Relaxed surfaces of InMoO4 (Cmmm)

Miller indices refer to the conventional cell with roughly a = 6.7 Å, b = 6.9 Å, c = 3.2 Å. A slab's termination, or an adsorbate's site, needn't be the most stable one. Unless it was free, the lattice is the bulk crystal's, which may come from another functional.

A (021) slab (8 In, 8 Mo and 32 O atoms, net moment 4 μB), relaxed in r2SCAN+U:
48
Lattice="6.6454 0 0 0 9.3366 0 0 0 23.9024" pbc="T T F"
In 0.006 9.232 5.656
O 5.073 1.447 6.849
O 4.986 6.242 6.814
O 1.642 6.255 6.815
O 1.558 1.435 6.851
O 6.641 4.058 7.175
O 3.323 8.756 7.183
Mo 3.319 1.177 7.374
Mo 6.639 5.799 7.365
O 3.305 3.229 7.628
O 6.631 8.088 7.635
In 3.318 6.837 8.149
In 6.644 2.217 8.256
O 3.318 1.241 9.183
O 6.636 5.943 9.176
Mo 3.319 3.414 9.459
Mo 6.639 8.106 9.478
O 1.408 3.243 9.609
O 5.222 3.241 9.607
O 1.892 7.884 9.582
O 4.738 7.885 9.586
O 6.636 0.65 9.738
O 3.314 5.307 9.674
In 6.641 4.451 10.711
In 3.315 9.045 10.692
O 3.319 3.511 11.666
O 6.642 8.191 11.729
O 1.902 0.918 11.794
O 4.733 0.919 11.797
O 1.419 5.614 11.82
O 5.217 5.613 11.816
Mo 6.636 0.747 11.941
Mo 3.316 5.391 11.924
O 6.637 2.918 12.219
O 3.319 7.554 12.227
In 3.311 1.943 13.148
In 6.637 6.661 13.253
O 0.005 0.932 13.773
O 3.324 5.41 13.768
Mo 6.636 2.982 14.03
Mo 3.316 7.698 14.038
O 3.314 0.102 14.228
O 6.632 4.74 14.214
O 1.752 2.726 14.553
O 4.883 2.714 14.555
O 1.667 7.242 14.587
O 4.97 7.254 14.589
In 3.306 4.267 15.746

A (021) slab with OH added as an adsorbate (1 H, 8 In, 8 Mo and 33 O atoms, net moment 3 μB), relaxed in r2SCAN+U with the first 13 atoms held:
50
Lattice="6.6454 0 0 0 9.3366 0 0 0 23.9024" pbc="T T F"
In 0.006 9.232 5.656
O 5.073 1.447 6.849
O 4.986 6.242 6.814
O 1.642 6.255 6.815
O 1.558 1.435 6.851
O 6.641 4.058 7.175
O 3.323 8.756 7.183
Mo 3.319 1.177 7.374
Mo 6.639 5.799 7.365
O 3.305 3.229 7.628
O 6.631 8.088 7.635
In 3.318 6.837 8.149
In 6.644 2.217 8.256
O 3.315 1.22 9.182
O 6.634 5.94 9.177
Mo 3.315 3.459 9.437
Mo 6.641 8.152 9.461
O 1.421 3.241 9.589
O 5.206 3.232 9.584
O 1.883 7.895 9.606
O 4.747 7.895 9.59
O 3.314 5.336 9.669
O 0 0.687 9.759
In 6.627 4.376 10.689
In 3.329 8.969 10.769
O 3.312 3.571 11.675
O 6.602 8.216 11.68
O 4.74 0.887 11.836
O 5.195 5.5 11.829
O 1.421 5.562 11.785
O 1.906 0.834 11.873
Mo 0.006 0.673 12.064
O 0.026 2.777 12.123
Mo 3.283 5.368 12.084
O 3.392 7.424 12.307
In 6.58 6.565 13.141
In 3.371 1.962 13.197
O 6.616 0.702 13.769
O 3.235 5.265 13.792
Mo 0.052 3.083 13.998
O 1.493 7.533 14.13
Mo 3.268 7.785 14.257
O 3.449 0.159 14.371
O 1.767 2.642 14.374
O 4.939 2.742 14.395
O 0.034 4.875 14.422
O 5.008 7.159 14.429
In 4.798 5.241 16.042
O 3.114 7.117 16.091
H 2.196 6.936 16.324

A (021) slab with OH added as an adsorbate (1 H, 8 In, 8 Mo and 33 O atoms, net moment 3 μB), relaxed in r2SCAN+U with the first 13 atoms held:
50
Lattice="6.6454 0 0 0 9.3366 0 0 0 23.9024" pbc="T T F"
In 0.006 9.232 5.656
O 5.073 1.447 6.849
O 4.986 6.242 6.814
O 1.642 6.255 6.815
O 1.558 1.435 6.851
O 6.641 4.058 7.175
O 3.323 8.756 7.183
Mo 3.319 1.177 7.374
Mo 6.639 5.799 7.365
O 3.305 3.229 7.628
O 6.631 8.088 7.635
In 3.318 6.837 8.149
In 6.644 2.217 8.256
O 3.315 1.216 9.187
O 6.635 5.955 9.172
Mo 6.643 8.141 9.45
Mo 3.313 3.424 9.47
O 1.409 3.235 9.599
O 5.216 3.226 9.592
O 1.882 7.893 9.593
O 4.75 7.895 9.582
O 0.003 0.681 9.747
O 3.313 5.314 9.679
In 6.624 4.411 10.678
In 3.329 8.984 10.759
O 3.317 3.533 11.706
O 6.613 8.171 11.665
O 1.879 0.885 11.806
O 4.78 0.925 11.782
O 5.221 5.521 11.831
O 1.389 5.567 11.795
Mo 0.004 0.609 11.991
Mo 3.284 5.467 11.99
O 0.036 2.851 12.196
O 3.384 7.507 12.284
In 3.353 1.999 13.167
In 6.582 6.566 13.162
O 6.635 0.697 13.696
O 3.251 5.479 13.832
Mo 0.053 3.036 13.993
O 3.421 0.156 14.214
O 1.48 7.518 14.165
Mo 3.273 7.75 14.24
O 0.034 4.754 14.352
O 5.047 7.223 14.436
O 1.681 2.537 14.533
O 5.041 2.598 14.54
In 4.393 5.117 15.888
O 3.142 7.197 16.136
H 2.222 7.11 16.408

A (021) slab (8 In, 8 Mo and 32 O atoms, net moment 4 μB), relaxed in r2SCAN+U with the first 13 atoms held:
48
Lattice="6.6454 0 0 0 9.3366 0 0 0 23.9024" pbc="T T F"
In 0.006 9.232 5.656
O 5.073 1.447 6.849
O 4.986 6.242 6.814
O 1.642 6.255 6.815
O 1.558 1.435 6.851
O 6.641 4.058 7.175
O 3.323 8.756 7.183
Mo 3.319 1.177 7.374
Mo 6.639 5.799 7.365
O 3.305 3.229 7.628
O 6.631 8.088 7.635
In 3.318 6.837 8.149
In 6.644 2.217 8.256
O 3.314 1.224 9.186
O 6.636 5.951 9.172
Mo 3.314 3.413 9.468
Mo 6.641 8.137 9.452
O 1.408 3.242 9.605
O 5.218 3.234 9.599
O 1.882 7.889 9.581
O 4.751 7.895 9.578
O 0.006 0.676 9.743
O 3.313 5.304 9.681
In 6.627 4.429 10.704
In 3.321 9.012 10.727
O 3.321 3.487 11.713
O 6.63 8.164 11.701
O 1.868 0.886 11.796
O 4.786 0.914 11.765
O 1.39 5.574 11.834
O 5.225 5.551 11.849
Mo 6.643 0.612 12
Mo 3.297 5.401 11.963
O 0.017 2.862 12.213
O 3.359 7.499 12.207
In 3.343 1.951 13.213
In 6.605 6.607 13.255
O 6.627 0.718 13.707
O 3.27 5.386 13.796
Mo 0.033 3.05 14.013
Mo 3.276 7.757 14.076
O 3.404 0.215 14.316
O 6.614 4.772 14.384
O 1.539 7.397 14.405
O 5.012 7.201 14.536
O 1.649 2.578 14.57
O 5.032 2.629 14.608
In 4.359 5.024 15.761

A (021) slab with O added as an adsorbate (8 In, 8 Mo and 33 O atoms, net moment 2 μB), relaxed in r2SCAN+U with the first 13 atoms held:
49
Lattice="6.6454 0 0 0 9.3366 0 0 0 23.9024" pbc="T T F"
In 0.006 9.232 5.656
O 5.073 1.447 6.849
O 4.986 6.242 6.814
O 1.642 6.255 6.815
O 1.558 1.435 6.851
O 6.641 4.058 7.175
O 3.323 8.756 7.183
Mo 3.319 1.177 7.374
Mo 6.639 5.799 7.365
O 3.305 3.229 7.628
O 6.631 8.088 7.635
In 3.318 6.837 8.149
In 6.644 2.217 8.256
O 3.319 1.24 9.171
O 6.635 5.91 9.176
Mo 3.316 3.489 9.41
O 1.429 3.239 9.546
O 5.2 3.241 9.538
O 1.89 7.824 9.516
O 4.736 7.828 9.522
Mo 6.638 8.124 9.484
O 3.31 5.254 9.569
O 6.637 0.666 9.742
In 6.64 4.373 10.702
In 3.309 8.852 10.764
O 3.316 3.441 11.491
O 6.64 8.068 11.599
O 1.948 0.759 11.784
O 4.691 0.761 11.779
O 1.416 5.344 11.891
O 5.214 5.344 11.884
Mo 6.631 0.614 12.046
O 3.314 7.129 12.036
O 6.627 2.792 12.202
Mo 3.32 5.362 12.195
In 3.312 1.821 13.021
In 0.002 6.639 13.183
O 0.044 0.685 13.753
O 3.321 4.996 13.876
Mo 0.003 3.045 13.996
O 1.705 7.281 14.244
O 4.946 7.298 14.232
O 6.626 4.748 14.299
O 3.318 0.328 14.486
O 1.689 2.636 14.533
O 4.986 2.603 14.561
Mo 3.324 7.911 14.796
In 3.332 3.812 15.995
O 3.333 7.698 16.472

A (021) slab with O added as an adsorbate (8 In, 8 Mo and 33 O atoms, net moment 2 μB), relaxed in r2SCAN+U with the first 13 atoms held:
49
Lattice="6.6454 0 0 0 9.3366 0 0 0 23.9024" pbc="T T F"
In 0.006 9.232 5.656
O 5.073 1.447 6.849
O 4.986 6.242 6.814
O 1.642 6.255 6.815
O 1.558 1.435 6.851
O 6.641 4.058 7.175
O 3.323 8.756 7.183
Mo 3.319 1.177 7.374
Mo 6.639 5.799 7.365
O 3.305 3.229 7.628
O 6.631 8.088 7.635
In 3.318 6.837 8.149
In 6.644 2.217 8.256
O 3.318 1.21 9.186
O 6.637 5.956 9.176
Mo 6.638 8.142 9.445
Mo 3.319 3.45 9.468
O 1.408 3.227 9.595
O 5.224 3.227 9.591
O 1.872 7.898 9.562
O 4.758 7.898 9.566
O 3.314 5.327 9.679
O 6.637 0.68 9.775
In 6.642 4.409 10.691
In 3.314 8.949 10.73
O 3.32 3.544 11.643
O 6.636 8.142 11.697
O 1.867 0.854 11.79
O 4.762 0.86 11.787
O 1.393 5.458 11.895
O 5.244 5.452 11.897
Mo 6.636 0.576 12
O 3.323 7.275 12.035
Mo 3.318 5.475 12.137
O 6.64 2.841 12.232
In 3.314 1.962 13.058
In 6.642 6.577 13.244
O 6.634 0.741 13.71
O 3.317 5.141 13.837
Mo 6.639 3.053 14.014
O 3.322 0.337 14.338
O 1.67 7.332 14.253
O 4.971 7.336 14.252
O 6.637 4.745 14.393
O 1.679 2.636 14.555
O 4.953 2.642 14.557
Mo 3.32 7.94 14.736
In 3.32 3.996 15.945
O 3.32 7.817 16.421

A (021) slab (8 In, 8 Mo and 32 O atoms, net moment 2 μB), relaxed in r2SCAN+U with the first 13 atoms held:
48
Lattice="6.6454 0 0 0 9.3366 0 0 0 23.9024" pbc="T T F"
In 0.006 9.232 5.656
O 5.073 1.447 6.849
O 4.986 6.242 6.814
O 1.642 6.255 6.815
O 1.558 1.435 6.851
O 6.641 4.058 7.175
O 3.323 8.756 7.183
Mo 3.319 1.177 7.374
Mo 6.639 5.799 7.365
O 3.305 3.229 7.628
O 6.631 8.088 7.635
In 3.318 6.837 8.149
In 6.644 2.217 8.256
O 3.316 1.241 9.182
O 6.637 5.935 9.178
Mo 6.638 8.122 9.448
Mo 3.318 3.438 9.476
O 1.41 3.232 9.612
O 5.219 3.232 9.608
O 1.877 7.881 9.552
O 4.752 7.88 9.552
O 6.637 0.66 9.741
O 3.314 5.315 9.699
In 6.639 4.398 10.725
In 3.317 9.03 10.652
O 4.784 0.87 11.747
O 3.315 3.46 11.743
O 6.633 8.101 11.704
O 1.844 0.859 11.75
O 1.404 5.509 11.883
O 5.23 5.501 11.887
Mo 6.637 0.545 11.993
Mo 3.314 5.369 12.04
O 3.324 7.463 12.033
O 6.638 2.82 12.26
In 3.316 1.819 13.173
In 6.635 6.5 13.286
O 6.632 0.649 13.706
O 3.319 5.152 13.901
Mo 3.314 7.463 13.888
Mo 6.641 2.95 14.057
O 3.31 9.26 14.098
O 0 4.645 14.416
O 1.61 7.15 14.432
O 5.02 7.155 14.435
O 1.669 2.491 14.6
O 4.962 2.501 14.597
In 3.315 4.114 15.858

A (021) slab with O2H added as an adsorbate (1 H, 8 In, 8 Mo and 34 O atoms, net moment 3 μB), relaxed in r2SCAN+U with the first 13 atoms held:
51
Lattice="6.6454 0 0 0 9.3366 0 0 0 23.9024" pbc="T T F"
In 0.006 9.232 5.656
O 5.073 1.447 6.849
O 4.986 6.242 6.814
O 1.642 6.255 6.815
O 1.558 1.435 6.851
O 6.641 4.058 7.175
O 3.323 8.756 7.183
Mo 3.319 1.177 7.374
Mo 6.639 5.799 7.365
O 3.305 3.229 7.628
O 6.631 8.088 7.635
In 3.318 6.837 8.149
In 6.644 2.217 8.256
O 3.318 1.22 9.182
O 6.636 5.944 9.179
Mo 3.318 3.455 9.448
Mo 6.64 8.114 9.472
O 1.416 3.228 9.61
O 5.215 3.228 9.605
O 1.889 7.882 9.58
O 4.741 7.883 9.583
O 6.638 0.662 9.742
O 3.313 5.331 9.672
In 6.638 4.418 10.672
In 3.317 8.96 10.757
O 6.636 8.203 11.64
O 3.32 3.608 11.691
O 1.914 0.902 11.818
O 4.727 0.912 11.813
O 1.431 5.545 11.798
O 5.2 5.539 11.799
Mo 6.639 0.743 11.924
Mo 3.312 5.453 12.1
O 0 2.907 12.206
O 3.321 7.411 12.265
In 3.319 1.96 13.107
In 6.626 6.635 13.102
O 0.002 0.95 13.766
O 3.311 5.277 13.822
Mo 0.001 2.975 14.013
O 6.638 4.729 14.19
O 1.58 7.364 14.23
O 5.042 7.366 14.249
O 3.337 0.222 14.354
Mo 3.311 7.824 14.358
O 1.773 2.737 14.54
O 4.875 2.733 14.544
In 3.33 4.015 15.929
O 3.151 7.302 16.212
O 4.382 7.517 16.946
H 4.007 7.916 17.743

A (021) slab with O2H added as an adsorbate (1 H, 8 In, 8 Mo and 34 O atoms, net moment 3 μB), relaxed in r2SCAN+U with the first 13 atoms held:
51
Lattice="6.6454 0 0 0 9.3366 0 0 0 23.9024" pbc="T T F"
In 0.006 9.232 5.656
O 5.073 1.447 6.849
O 4.986 6.242 6.814
O 1.642 6.255 6.815
O 1.558 1.435 6.851
O 6.641 4.058 7.175
O 3.323 8.756 7.183
Mo 3.319 1.177 7.374
Mo 6.639 5.799 7.365
O 3.305 3.229 7.628
O 6.631 8.088 7.635
In 3.318 6.837 8.149
In 6.644 2.217 8.256
O 3.317 1.215 9.187
O 6.638 5.955 9.172
Mo 6.636 8.144 9.449
Mo 3.321 3.423 9.471
O 1.412 3.229 9.598
O 5.219 3.229 9.596
O 1.879 7.893 9.585
O 4.749 7.893 9.585
O 6.635 0.683 9.747
O 3.312 5.314 9.679
In 0.002 4.411 10.678
In 3.313 8.979 10.756
O 3.312 3.532 11.706
O 6.637 8.179 11.668
O 1.857 0.903 11.789
O 4.763 0.912 11.783
O 5.234 5.532 11.804
O 1.405 5.556 11.813
Mo 6.63 0.614 11.998
Mo 3.316 5.468 11.985
O 6.635 2.868 12.216
O 3.346 7.507 12.277
In 3.307 1.975 13.15
In 6.618 6.563 13.159
O 6.622 0.72 13.702
O 3.331 5.488 13.831
Mo 6.624 3.059 14.011
O 3.307 0.17 14.228
Mo 3.287 7.745 14.242
O 1.518 7.403 14.282
O 5.126 7.427 14.292
O 0.011 4.763 14.365
O 1.636 2.583 14.541
O 4.961 2.61 14.538
H 5.222 7.011 15.931
In 3.132 4.53 15.951
O 3.366 7.157 16.117
O 4.615 6.742 16.672

A (021) slab with OH added as an adsorbate (1 H, 8 In, 8 Mo and 33 O atoms, net moment 3 μB), relaxed in r2SCAN+U with the first 13 atoms held:
50
Lattice="6.6454 0 0 0 9.3366 0 0 0 23.9024" pbc="T T F"
In 0.006 9.232 5.656
O 5.073 1.447 6.849
O 4.986 6.242 6.814
O 1.642 6.255 6.815
O 1.558 1.435 6.851
O 6.641 4.058 7.175
O 3.323 8.756 7.183
Mo 3.319 1.177 7.374
Mo 6.639 5.799 7.365
O 3.305 3.229 7.628
O 6.631 8.088 7.635
In 3.318 6.837 8.149
In 6.644 2.217 8.256
O 3.319 1.247 9.185
O 6.638 5.923 9.178
Mo 3.32 3.434 9.453
Mo 6.639 8.141 9.465
O 1.411 3.241 9.606
O 5.22 3.241 9.607
O 1.882 7.881 9.584
O 4.748 7.879 9.588
O 6.635 0.672 9.745
O 3.313 5.329 9.678
In 3.318 9.029 10.655
In 6.644 4.356 10.789
O 3.31 3.546 11.591
O 1.873 0.852 11.774
O 4.757 0.868 11.778
O 6.638 8.237 11.762
Mo 3.317 5.41 11.915
O 1.4 5.605 11.856
O 5.235 5.593 11.855
Mo 6.635 0.725 12.098
O 3.322 7.562 12.204
O 0.007 2.778 12.306
In 3.3 1.949 13.012
In 6.64 6.627 13.267
O 6.635 0.715 13.809
O 3.318 5.478 13.761
Mo 3.319 7.719 14.015
O 3.314 0.121 14.198
O 1.828 2.816 14.236
O 4.785 2.854 14.21
Mo 6.622 3.095 14.278
O 6.634 4.825 14.438
O 1.646 7.3 14.549
O 4.992 7.302 14.546
In 3.289 4.17 15.649
O 6.623 2.472 16.062
H 0.621 1.798 16.307

A (021) slab with OH added as an adsorbate (1 H, 8 In, 8 Mo and 33 O atoms, net moment 3 μB), relaxed in r2SCAN+U with the first 13 atoms held:
50
Lattice="6.6454 0 0 0 9.3366 0 0 0 23.9024" pbc="T T F"
In 0.006 9.232 5.656
O 5.073 1.447 6.849
O 4.986 6.242 6.814
O 1.642 6.255 6.815
O 1.558 1.435 6.851
O 6.641 4.058 7.175
O 3.323 8.756 7.183
Mo 3.319 1.177 7.374
Mo 6.639 5.799 7.365
O 3.305 3.229 7.628
O 6.631 8.088 7.635
In 3.318 6.837 8.149
In 6.644 2.217 8.256
O 3.318 1.246 9.185
O 6.638 5.923 9.178
Mo 3.319 3.433 9.453
Mo 6.639 8.141 9.465
O 1.411 3.243 9.607
O 5.219 3.241 9.606
O 1.883 7.88 9.583
O 4.747 7.879 9.587
O 6.635 0.672 9.743
O 3.314 5.328 9.68
In 3.317 9.028 10.655
In 6.641 4.357 10.787
O 3.315 3.543 11.592
O 1.874 0.854 11.774
O 4.756 0.867 11.777
O 6.639 8.24 11.762
Mo 3.316 5.407 11.913
O 1.401 5.602 11.853
O 5.236 5.594 11.854
Mo 6.636 0.728 12.097
O 3.321 7.559 12.202
O 0.006 2.778 12.303
In 3.306 1.947 13.015
In 6.638 6.624 13.264
O 6.636 0.719 13.809
O 3.32 5.474 13.759
Mo 3.317 7.714 14.013
O 3.311 0.117 14.195
O 1.828 2.81 14.237
O 4.79 2.844 14.218
Mo 6.624 3.09 14.282
O 6.634 4.821 14.432
O 1.647 7.292 14.55
O 4.991 7.3 14.546
In 3.289 4.175 15.65
O 6.626 2.483 16.072
H 0.664 1.86 16.337

A (021) slab with OH added as an adsorbate (1 H, 8 In, 8 Mo and 33 O atoms, net moment 3 μB), relaxed in r2SCAN+U with the first 13 atoms held:
50
Lattice="6.6454 0 0 0 9.3366 0 0 0 23.9024" pbc="T T F"
In 0.006 9.232 5.656
O 5.073 1.447 6.849
O 4.986 6.242 6.814
O 1.642 6.255 6.815
O 1.558 1.435 6.851
O 6.641 4.058 7.175
O 3.323 8.756 7.183
Mo 3.319 1.177 7.374
Mo 6.639 5.799 7.365
O 3.305 3.229 7.628
O 6.631 8.088 7.635
In 3.318 6.837 8.149
In 6.644 2.217 8.256
O 3.318 1.253 9.177
O 6.638 5.91 9.184
Mo 3.317 3.458 9.422
Mo 6.64 8.118 9.494
O 1.423 3.244 9.605
O 5.206 3.244 9.601
O 1.891 7.871 9.567
O 4.74 7.87 9.573
O 6.637 0.662 9.739
O 3.314 5.339 9.678
In 3.317 9.015 10.659
In 6.638 4.359 10.775
O 3.317 3.533 11.623
O 6.644 8.215 11.745
O 1.912 0.853 11.78
O 4.723 0.857 11.781
O 1.454 5.606 11.791
O 5.177 5.606 11.789
Mo 6.638 0.85 11.996
Mo 3.315 5.297 11.966
O 3.317 7.523 12.225
O 6.643 2.86 12.27
In 3.312 1.868 13.068
In 6.639 6.681 13.2
O 3.316 5.315 13.691
O 6.643 0.985 13.827
Mo 3.316 7.751 14.024
O 1.88 2.843 14.249
O 4.75 2.842 14.249
O 6.632 4.791 14.214
O 3.317 0.121 14.342
Mo 6.635 3.027 14.299
O 1.704 7.194 14.56
O 4.93 7.2 14.558
In 3.309 3.909 15.768
O 6.642 2.665 16.16
H 0.054 1.758 16.476

A (021) slab (8 In, 8 Mo and 32 O atoms, net moment 4 μB), relaxed in r2SCAN+U with the first 13 atoms held:
48
Lattice="6.6454 0 0 0 9.3366 0 0 0 23.9024" pbc="T T F"
In 0.006 9.232 5.656
O 5.073 1.447 6.849
O 4.986 6.242 6.814
O 1.642 6.255 6.815
O 1.558 1.435 6.851
O 6.641 4.058 7.175
O 3.323 8.756 7.183
Mo 3.319 1.177 7.374
Mo 6.639 5.799 7.365
O 3.305 3.229 7.628
O 6.631 8.088 7.635
In 3.318 6.837 8.149
In 6.644 2.217 8.256
O 3.317 1.239 9.185
O 6.637 5.938 9.176
Mo 3.319 3.424 9.458
Mo 6.638 8.137 9.463
O 1.412 3.244 9.591
O 5.218 3.241 9.588
O 1.883 7.887 9.589
O 4.747 7.888 9.593
O 3.315 5.32 9.679
O 6.638 0.667 9.754
In 6.64 4.404 10.734
In 3.315 9.037 10.684
O 3.318 3.515 11.63
O 1.875 0.866 11.804
O 4.758 0.868 11.801
O 6.643 8.187 11.776
Mo 3.315 5.394 11.931
O 1.404 5.585 11.856
O 5.232 5.58 11.856
Mo 6.637 0.657 12.074
O 6.641 2.797 12.173
O 3.321 7.544 12.21
In 3.315 1.961 13.111
In 6.638 6.563 13.334
O 6.637 0.739 13.781
O 3.323 5.451 13.771
Mo 6.637 3.117 14.035
Mo 3.318 7.708 14.028
O 3.317 0.112 14.19
O 4.844 2.747 14.4
O 1.787 2.752 14.401
O 6.633 4.843 14.517
O 1.662 7.289 14.584
O 4.976 7.297 14.585
In 3.31 4.2 15.722

A (021) slab with O added as an adsorbate (8 In, 8 Mo and 33 O atoms, net moment 2 μB), relaxed in r2SCAN+U with the first 13 atoms held:
49
Lattice="6.6454 0 0 0 9.3366 0 0 0 23.9024" pbc="T T F"
In 0.006 9.232 5.656
O 5.073 1.447 6.849
O 4.986 6.242 6.814
O 1.642 6.255 6.815
O 1.558 1.435 6.851
O 6.641 4.058 7.175
O 3.323 8.756 7.183
Mo 3.319 1.177 7.374
Mo 6.639 5.799 7.365
O 3.305 3.229 7.628
O 6.631 8.088 7.635
In 3.318 6.837 8.149
In 6.644 2.217 8.256
O 3.318 1.246 9.181
O 6.638 5.916 9.179
Mo 3.317 3.459 9.419
Mo 6.639 8.151 9.486
O 1.427 3.255 9.586
O 5.204 3.254 9.582
O 1.887 7.875 9.57
O 4.745 7.873 9.577
O 3.314 5.338 9.682
O 6.638 0.679 9.752
In 6.64 4.358 10.748
In 3.316 8.998 10.672
O 3.315 3.497 11.625
O 1.912 0.782 11.843
O 4.724 0.784 11.841
O 1.447 5.577 11.796
O 5.183 5.575 11.794
O 0 8.251 11.76
Mo 3.316 5.264 11.981
Mo 6.639 0.833 12.14
O 6.643 2.672 12.055
O 3.315 7.478 12.225
In 3.317 1.85 13.087
In 6.642 6.638 13.199
O 3.316 5.256 13.698
O 6.638 0.826 13.874
Mo 3.317 7.723 14.022
O 6.634 4.781 14.19
O 1.841 2.741 14.283
O 4.789 2.742 14.286
O 3.318 0.087 14.351
O 1.699 7.167 14.537
O 4.94 7.17 14.53
Mo 6.64 3.052 14.558
In 3.32 3.756 15.886
O 6.639 3.009 16.244

A (021) slab with O2H added as an adsorbate (1 H, 8 In, 8 Mo and 34 O atoms, net moment 3 μB), relaxed in r2SCAN+U with the first 13 atoms held:
51
Lattice="6.6454 0 0 0 9.3366 0 0 0 23.9024" pbc="T T F"
In 0.006 9.232 5.656
O 5.073 1.447 6.849
O 4.986 6.242 6.814
O 1.642 6.255 6.815
O 1.558 1.435 6.851
O 6.641 4.058 7.175
O 3.323 8.756 7.183
Mo 3.319 1.177 7.374
Mo 6.639 5.799 7.365
O 3.305 3.229 7.628
O 6.631 8.088 7.635
In 3.318 6.837 8.149
In 6.644 2.217 8.256
O 3.318 1.245 9.185
O 6.637 5.927 9.178
Mo 3.32 3.43 9.456
Mo 6.639 8.139 9.464
O 1.411 3.243 9.606
O 5.219 3.24 9.606
O 1.884 7.883 9.583
O 4.748 7.883 9.588
O 6.64 0.671 9.742
O 3.315 5.324 9.678
In 3.315 9.032 10.661
In 6.643 4.367 10.778
O 3.31 3.535 11.608
O 1.878 0.864 11.784
O 4.759 0.872 11.777
O 1.401 5.605 11.849
O 6.643 8.227 11.752
Mo 3.317 5.403 11.923
O 5.236 5.592 11.857
Mo 6.636 0.709 12.084
O 3.324 7.556 12.203
O 0.004 2.791 12.292
In 3.309 1.946 13.046
In 0.001 6.62 13.271
O 6.636 0.696 13.789
O 3.313 5.467 13.762
Mo 3.323 7.705 14.015
O 3.327 0.108 14.192
Mo 6.64 3.106 14.231
O 1.814 2.784 14.293
O 4.806 2.812 14.258
O 0.021 4.837 14.442
O 1.649 7.304 14.555
O 4.995 7.287 14.551
In 3.345 4.169 15.73
O 6.475 2.403 16.042
O 1.016 2.272 16.819
H 1.067 1.309 16.912

A (021) slab with O2H added as an adsorbate (1 H, 8 In, 8 Mo and 34 O atoms, net moment 3 μB), relaxed in r2SCAN+U with the first 13 atoms held:
51
Lattice="6.6454 0 0 0 9.3366 0 0 0 23.9024" pbc="T T F"
In 0.006 9.232 5.656
O 5.073 1.447 6.849
O 4.986 6.242 6.814
O 1.642 6.255 6.815
O 1.558 1.435 6.851
O 6.641 4.058 7.175
O 3.323 8.756 7.183
Mo 3.319 1.177 7.374
Mo 6.639 5.799 7.365
O 3.305 3.229 7.628
O 6.631 8.088 7.635
In 3.318 6.837 8.149
In 6.644 2.217 8.256
O 3.318 1.255 9.177
O 6.636 5.913 9.182
Mo 3.315 3.455 9.424
Mo 6.641 8.119 9.49
O 1.42 3.246 9.613
O 5.206 3.245 9.613
O 1.891 7.879 9.571
O 4.739 7.879 9.574
O 6.638 0.661 9.732
O 3.311 5.337 9.67
In 3.319 9.029 10.666
In 6.636 4.369 10.781
O 3.308 3.542 11.63
O 6.642 8.221 11.745
O 1.917 0.875 11.785
O 4.727 0.892 11.783
O 1.457 5.63 11.761
O 5.163 5.624 11.759
Mo 3.312 5.312 11.949
Mo 6.635 0.84 11.996
O 3.32 7.539 12.224
O 0.021 2.874 12.305
In 3.304 1.887 13.089
In 6.636 6.69 13.205
O 3.306 5.329 13.679
O 0 0.965 13.813
Mo 3.315 7.766 14.026
O 6.607 4.816 14.138
O 3.324 0.138 14.331
O 1.886 2.87 14.319
O 4.749 2.883 14.254
Mo 6.642 3.029 14.278
O 1.708 7.204 14.563
O 4.921 7.205 14.566
In 3.314 4.001 15.721
O 6.545 2.168 16.054
O 0.226 3.5 16.52
H 6.012 3.848 16.829

A (021) slab with O2H added as an adsorbate (1 H, 8 In, 8 Mo and 34 O atoms, net moment 3 μB), relaxed in r2SCAN+U with the first 13 atoms held:
51
Lattice="6.6454 0 0 0 9.3366 0 0 0 23.9024" pbc="T T F"
In 0.006 9.232 5.656
O 5.073 1.447 6.849
O 4.986 6.242 6.814
O 1.642 6.255 6.815
O 1.558 1.435 6.851
O 6.641 4.058 7.175
O 3.323 8.756 7.183
Mo 3.319 1.177 7.374
Mo 6.639 5.799 7.365
O 3.305 3.229 7.628
O 6.631 8.088 7.635
In 3.318 6.837 8.149
In 6.644 2.217 8.256
O 3.318 1.247 9.185
O 6.637 5.924 9.177
Mo 3.319 3.43 9.456
Mo 6.64 8.138 9.463
O 1.41 3.24 9.611
O 5.22 3.238 9.611
O 1.884 7.885 9.585
O 4.749 7.885 9.59
O 6.639 0.671 9.744
O 3.313 5.327 9.671
In 3.317 9.037 10.661
In 6.641 4.354 10.798
O 3.312 3.548 11.588
O 1.873 0.877 11.774
O 4.767 0.886 11.771
O 1.402 5.616 11.831
O 5.228 5.606 11.831
O 6.642 8.232 11.769
Mo 3.314 5.42 11.895
Mo 6.639 0.71 12.088
O 3.322 7.564 12.196
O 0.009 2.8 12.35
In 3.311 1.968 13.03
In 6.637 6.605 13.276
O 3.311 5.486 13.743
O 6.637 0.711 13.797
Mo 3.316 7.72 14.013
O 3.319 0.124 14.162
O 4.786 2.845 14.248
O 1.86 2.859 14.274
Mo 6.642 3.053 14.293
O 6.622 4.812 14.378
O 1.65 7.298 14.554
O 4.981 7.296 14.556
In 3.311 4.206 15.604
O 6.622 1.983 15.942
O 0.06 3.255 16.616
H 5.784 3.415 16.907

A (021) slab with O2H added as an adsorbate (1 H, 8 In, 8 Mo and 34 O atoms, net moment 3 μB), relaxed in r2SCAN+U with the first 13 atoms held:
51
Lattice="6.6454 0 0 0 9.3366 0 0 0 23.9024" pbc="T T F"
In 0.006 9.232 5.656
O 5.073 1.447 6.849
O 4.986 6.242 6.814
O 1.642 6.255 6.815
O 1.558 1.435 6.851
O 6.641 4.058 7.175
O 3.323 8.756 7.183
Mo 3.319 1.177 7.374
Mo 6.639 5.799 7.365
O 3.305 3.229 7.628
O 6.631 8.088 7.635
In 3.318 6.837 8.149
In 6.644 2.217 8.256
O 3.316 1.252 9.176
O 6.637 5.912 9.183
Mo 3.318 3.462 9.423
Mo 6.639 8.116 9.49
O 1.421 3.248 9.608
O 5.208 3.243 9.606
O 1.892 7.869 9.568
O 4.742 7.872 9.575
O 6.644 0.658 9.74
O 3.32 5.341 9.676
In 3.312 9.015 10.66
In 6.638 4.369 10.771
O 3.31 3.543 11.621
O 0.001 8.204 11.749
O 1.912 0.852 11.791
O 4.731 0.863 11.763
O 1.452 5.606 11.799
O 5.187 5.596 11.81
Mo 6.637 0.818 11.999
Mo 3.316 5.305 11.985
O 3.328 7.523 12.227
O 0.005 2.858 12.276
In 3.329 1.88 13.062
In 0 6.676 13.224
O 3.311 5.322 13.703
O 6.615 0.938 13.835
Mo 3.325 7.761 14.028
O 4.765 2.859 14.209
Mo 0.03 3.05 14.247
O 3.351 0.132 14.329
O 1.894 2.832 14.269
O 0.025 4.819 14.276
O 1.708 7.225 14.558
O 4.939 7.208 14.566
H 5.926 0.768 15.593
In 3.438 3.825 15.841
O 6.519 2.478 16.058
O 5.788 1.324 16.395
